Relaxed surfaces of CsSe4S5 (P-1)

Miller indices refer to the conventional cell with roughly a = 4.3 Å, b = 5.8 Å, c = 23.1 Å, alpha = 86.7°, beta = 87.8°, gamma = 89.3°. A slab's termination, or an adsorbate's site, needn't be the most stable one. Unless it was free, the lattice is the bulk crystal's, which may come from another functional.

A (11-1) slab (6 Cs, 30 S and 24 Se atoms), relaxed in r2SCAN+rVV10 with the first 26 atoms held:
60
Lattice="7.2053 0 0 -2.0715 23.5445 0 0 0 29.9636" pbc="T T F"
S 5.283 6.497 12.435
S -0.179 17.513 13.164
Se 0.566 20.871 13.153
Se 4.07 4.889 13.403
S 4.815 8.247 13.392
S -0.646 19.263 14.121
Se 0.623 3.103 14.192
S 0.411 9.786 14.176
Se 4.568 1.466 14.466
Cs 3.57 11.536 14.514
S -0.055 11.756 14.492
Se 2.096 21.296 14.895
S 6.184 8.537 14.958
S 3.09 17.962 15.005
Se -0.028 5.202 15.069
Cs 5.704 14.962 15.45
Se 6.777 1.488 15.497
S 2.123 14.742 15.472
S 2.715 7.235 15.843
S 1.658 16.713 15.787
Se 1.445 23.396 15.771
S 4.459 18.252 16.572
Se 5.204 21.609 16.56
Se 1.502 5.628 16.811
S 2.248 8.985 16.799
S 3.991 20.002 17.528
S 1.443 17.164 7.608
S 0.931 13.891 8.537
Cs 4.442 14.443 8.695
S 3.092 17.85 8.698
S 0.401 15.845 8.783
Se 4.174 21.724 8.964
Se 2.016 21.016 9.53
S 2.4 18.956 10.264
Se 2.73 2.679 10.689
Se 5.288 21.647 11.01
S -1.494 17.236 11.539
Se 2.261 4.618 11.922
Cs 1.064 14.297 11.992
Se 0.043 0.183 12.073
Se 2.306 0.861 12.114
S 4.756 14.059 12.161
S 4.178 16.034 12.182
Se 1.834 2.093 17.85
S 5.096 10.465 17.782
S 4.518 12.439 17.803
Se 4.097 2.771 17.891
Cs 1.004 12.202 17.971
Se -0.193 21.881 18.041
S 3.562 9.262 18.425
Se 3.986 4.851 18.954
Se 1.41 0.275 19.275
S -0.332 7.543 19.7
Se 0.052 5.483 20.434
Se 5.1 4.775 21
S 1.667 10.654 21.181
S 6.182 8.648 21.265
Cs 4.832 12.056 21.269
S 1.137 12.607 21.427
S 0.626 9.335 22.355
